Relaxed point defects in NbTi3C3N (Pm-3m)

Each is one defect in a periodic cell, named by the atoms that it adds and removes. Nearby atoms may have rearranged, and its site needn't be the most stable one. Unless it was free, the lattice is the bulk crystal's, which may come from another functional.

Cu in place of one Ti atom (C27CuN9Nb9Ti26), relaxed in r2SCAN:
72
Lattice="0 8.6989 4.3495 8.6989 -4.3495 0 4.3495 0 -8.6989" pbc="T T T"
Nb 4.351 0.038 -8.669
Ti 8.642 -2.175 -6.53
N 10.742 -2.175 -6.525
C 4.347 -0.055 -6.523
Ti 6.504 0.038 -6.523
C 8.701 0.001 -6.523
Ti 10.895 -0.042 -6.523
N 6.655 2.172 -6.522
Cu 4.437 2.259 -6.507
C 10.877 -4.341 -4.359
C 8.688 -2.172 -4.351
Ti 10.885 -2.177 -4.401
Nb 4.349 0.025 -4.374
C 6.52 0.009 -4.357
Nb 8.703 0.001 -4.364
C 10.882 -0.011 -4.359
Ti 6.524 2.171 -4.383
Nb 4.35 4.315 -4.374
C 6.523 4.338 -4.358
Ti 6.506 6.526 -4.355
C 4.349 2.171 -4.299
C 8.714 2.176 -4.342
Ti 10.896 2.176 -4.34
Nb 8.702 4.352 -4.348
C 10.88 4.362 -4.339
C 4.352 6.525 -4.348
N 6.525 -2.169 -2.178
Ti 8.7 -2.165 -2.198
Ti 2.178 0.038 -2.174
C 4.351 -0.001 -2.173
Ti 6.527 -0.001 -2.174
C 8.703 0.002 -2.174
N 2.177 2.176 -2.173
N 6.528 2.171 -2.17
Ti 8.713 2.163 -2.17
N 10.873 2.168 -2.175
Ti 2.176 4.312 -2.174
C 4.35 4.342 -2.173
Ti 6.513 4.315 -2.181
C 8.69 4.344 -2.177
Ti 10.887 4.383 -2.176
Ti 4.343 6.492 -2.179
N 6.509 6.52 -2.178
Ti 4.357 2.168 -2.15
Ti 6.532 -2.172 0.039
C 8.701 -2.172 -0.048
C 2.171 0.013 0.011
Nb 4.351 0 0.016
C 6.533 -0.007 0.009
Nb 8.703 -0.024 0.024
C 4.364 2.174 0.003
Ti 6.547 2.168 0.018
C 8.706 2.177 0
C 2.176 4.342 0.012
Nb 4.354 4.341 0.014
C 6.526 4.35 0.002
Nb 8.7 4.361 -0.013
Ti 2.177 6.526 0
C 4.347 6.524 0.001
Ti 6.507 6.533 -0.016
Ti 2.169 2.175 0.051
C 8.703 0.06 2.176
Ti 4.413 2.177 2.182
N 6.541 2.181 2.18
Ti 8.709 2.208 2.182
Ti 2.172 4.325 2.178
C 4.363 4.358 2.179
Ti 6.541 4.389 2.184
C 8.703 4.357 2.175
N 2.181 6.531 2.177
Ti 4.342 6.539 2.172
C 4.339 6.525 4.345

Cu in place of one Nb atom (C27CuN9Nb8Ti27), relaxed in r2SCAN:
72
Lattice="0 8.6989 4.3495 8.6989 -4.3495 0 4.3495 0 -8.6989" pbc="T T T"
Ti 4.351 2.137 -6.556
Ti 8.708 -2.169 -6.545
N 10.887 -2.182 -6.532
C 4.351 0 -6.513
Ti 6.496 -0.007 -6.55
C 8.708 0.001 -6.524
Ti 10.899 0 -6.519
N 6.519 2.165 -6.53
C 8.704 -2.174 -4.354
Ti 10.873 -2.195 -4.35
Nb 8.707 -0.002 -4.352
Ti 6.518 2.157 -4.358
C 8.698 2.177 -4.353
Ti 10.903 2.209 -4.356
Nb 4.345 4.32 -4.352
C 6.523 4.345 -4.351
Nb 8.671 4.355 -4.356
Ti 6.528 -2.173 -4.349
C 2.178 0.001 -4.348
Nb 4.35 -0.006 -4.316
C 6.527 -0.002 -4.345
C 10.879 -0.004 -4.349
C 4.35 2.172 -4.342
C 10.866 4.352 -4.35
C 4.351 6.516 -4.349
Ti 6.488 6.559 -4.348
N 6.539 -2.179 -2.165
C 4.358 -0.001 -2.169
Ti 6.548 -0.006 -2.164
C 8.707 0.005 -2.173
N 2.172 2.168 -2.162
Ti 4.344 2.167 -2.153
N 6.528 2.176 -2.173
Ti 8.71 2.186 -2.194
N 10.884 2.185 -2.184
C 4.348 4.348 -2.174
Ti 2.178 4.352 -2.173
Ti 6.508 4.361 -2.183
C 8.696 4.354 -2.178
Ti 10.911 4.351 -2.214
N 6.517 6.533 -2.181
Ti 4.344 6.552 -2.206
Ti 8.709 -2.2 -2.141
Ti 2.145 0 -2.133
C 4.352 -2.173 0.001
Ti 6.568 -2.207 0.002
C 8.704 -2.163 0.002
Cu 0.008 0.003 0.003
C 2.189 0 0.003
Nb 4.385 -0.002 0.009
C 6.532 0.008 0.003
Nb 8.71 0.034 0.005
Ti 2.151 2.144 0.009
C 4.356 2.176 0.006
Ti 6.538 2.197 0.008
C 8.705 2.181 -0.005
C 2.177 4.358 0.002
Nb 4.35 4.356 0.005
C 6.529 4.356 -0.002
Nb 8.707 4.359 -0.031
Ti 2.182 6.548 0.005
C 4.352 6.527 0.008
Ti 4.353 2.177 2.176
N 6.536 2.187 2.182
Ti 8.701 2.217 2.21
C 0.003 4.351 2.176
Ti 2.156 4.356 2.172
C 4.346 4.352 2.177
Ti 6.56 4.358 2.203
C 8.703 4.353 2.167
N 2.169 6.536 2.185
Ti 4.352 6.522 2.198

Cu in place of one C atom (C26CuN9Nb9Ti27), relaxed in r2SCAN:
72
Lattice="0 8.6989 4.3495 8.6989 -4.3495 0 4.3495 0 -8.6989" pbc="T T T"
Ti 8.676 -2.16 -6.538
N 10.873 -2.173 -6.524
C 4.353 -0.002 -6.528
C 8.697 0.001 -6.524
Ti 10.885 -0.009 -6.497
Ti 4.37 2.157 -6.541
N 6.526 2.183 -6.514
Ti 6.524 -0.003 -6.345
Ti 10.882 -2.158 -4.368
C 10.874 -0.001 -4.351
Ti 10.866 2.147 -4.353
Nb 4.331 4.337 -4.355
C 10.842 4.349 -4.354
Nb 12.872 4.348 -4.354
Ti 6.519 6.343 -4.351
C 8.699 -2.175 -4.349
Nb 4.349 0 -4.349
C 6.529 -0.005 -4.323
Nb 8.717 -0.004 -4.342
C 4.35 2.174 -4.348
Ti 6.522 2.192 -4.335
C 8.699 2.173 -4.344
C 6.519 4.323 -4.347
Nb 8.713 4.34 -4.349
C 4.351 6.524 -4.347
C 8.692 6.525 -4.348
Ti 2.175 0.003 -2.354
N 6.525 -2.176 -2.175
Ti 8.722 -2.189 -2.16
C 4.346 0.002 -2.17
Ti 6.534 0.001 -2.201
C 8.698 0.006 -2.174
Ti 10.878 0.015 -2.189
N 2.173 2.186 -2.185
Ti 4.33 2.16 -2.158
N 6.535 2.175 -2.171
Ti 8.699 2.175 -2.175
N 10.863 2.174 -2.179
C 4.349 4.349 -2.175
Ti 6.519 4.334 -2.161
C 8.7 4.344 -2.175
Ti 4.369 6.539 -2.192
N 6.526 6.513 -2.164
Ti 10.863 4.349 -2.148
Ti 6.524 -2.175 0
C 8.705 -2.176 -0.002
Cu 2.175 0 0
Nb 4.526 0.002 0.004
C 6.556 0.001 0.004
Nb 8.685 0.01 0
C 4.347 2.175 -0.002
Ti 6.532 2.203 0.003
C 8.698 2.177 -0.006
Ti 2.18 2.356 0.002
C 2.179 4.376 -0.003
Nb 4.368 4.362 0.005
C 6.523 4.351 0.002
Nb 8.681 4.354 -0.007
C 10.869 4.355 -0.026
Ti 2.177 6.507 -0.014
C 4.349 6.524 -0.001
Ti 6.516 6.508 0.019
Ti 6.513 4.359 2.148
Ti 4.337 2.158 2.161
N 6.524 2.175 2.175
Ti 8.712 2.191 2.189
C -0.001 4.35 2.174
Ti 2.175 4.349 2.175
C 4.35 4.349 2.175
C 8.701 4.348 2.175
N 2.172 6.516 2.165
Ti 4.329 6.542 2.192

Cu in place of one N atom (C27CuN8Nb9Ti27), relaxed in r2SCAN:
72
Lattice="0 8.6989 4.3495 8.6989 -4.3495 0 4.3495 0 -8.6989" pbc="T T T"
Nb 4.361 0.014 -8.685
Ti 8.752 -2.181 -6.521
N 10.841 -2.175 -6.526
Ti 6.528 -0.226 -6.521
C 4.346 -0.004 -6.521
C 8.708 -0.005 -6.522
Ti 10.877 0.002 -6.523
Ti 4.125 2.175 -6.522
Cu 6.528 2.177 -6.523
Nb 4.365 0.011 -4.36
Nb 8.69 0.014 -4.357
Nb 4.365 4.339 -4.36
Nb 8.694 4.339 -4.361
Ti 6.527 -2.181 -4.321
C 8.704 -2.175 -4.344
Ti 10.869 -2.175 -4.298
C 2.176 -0.002 -4.346
C 6.53 -0.005 -4.342
C 10.877 0.004 -4.342
C 4.346 2.176 -4.343
C 8.708 2.179 -4.342
Ti 10.886 2.174 -4.313
C 6.529 4.357 -4.342
C 10.877 4.351 -4.348
C 4.347 6.527 -4.346
Ti 6.528 6.526 -4.348
Ti 6.53 2.177 -4.12
N 6.528 -2.174 -2.174
Ti 8.675 -2.172 -2.182
Ti 2.176 -0.048 -2.182
C 4.355 -0.004 -2.174
Ti 6.525 -0.033 -2.164
C 8.702 0.002 -2.174
Ti 10.88 0.037 -2.183
N 2.177 2.18 -2.21
Ti 4.353 2.177 -2.173
Ti 8.73 2.176 -2.165
N 10.876 2.178 -2.173
Ti 10.869 4.324 -2.174
C 4.351 4.357 -2.173
Ti 6.53 4.401 -2.165
C 8.706 4.353 -2.171
Ti 4.318 6.517 -2.176
N 6.525 6.49 -2.172
N 6.529 2.174 -2.137
Ti 2.176 2.176 -0.227
C 4.359 -2.173 -0.001
Ti 6.519 -2.17 -0.034
C 8.696 -2.175 -0.005
C 2.177 -0.004 -0.005
Nb 4.341 0.014 0.013
C 6.528 0 -0.005
Nb 8.715 -0.01 0.01
C 4.359 2.178 -0.004
Ti 6.536 2.179 -0.048
C 8.701 2.18 -0.003
Nb 4.34 4.343 0.013
C 2.176 4.358 -0.005
C 6.53 4.355 -0.001
Nb 8.703 4.352 0.002
Ti 2.179 6.535 -0.026
C 4.353 6.526 0.001
C 8.697 0.008 2.175
Ti 4.581 2.179 2.175
N 6.564 2.178 2.179
Ti 8.653 2.185 2.174
C 8.698 4.35 2.173
C 4.359 4.358 2.174
Ti 6.536 4.379 2.176
Ti 2.177 4.58 2.174
Ti 4.388 6.535 2.179
N 2.181 6.563 2.174
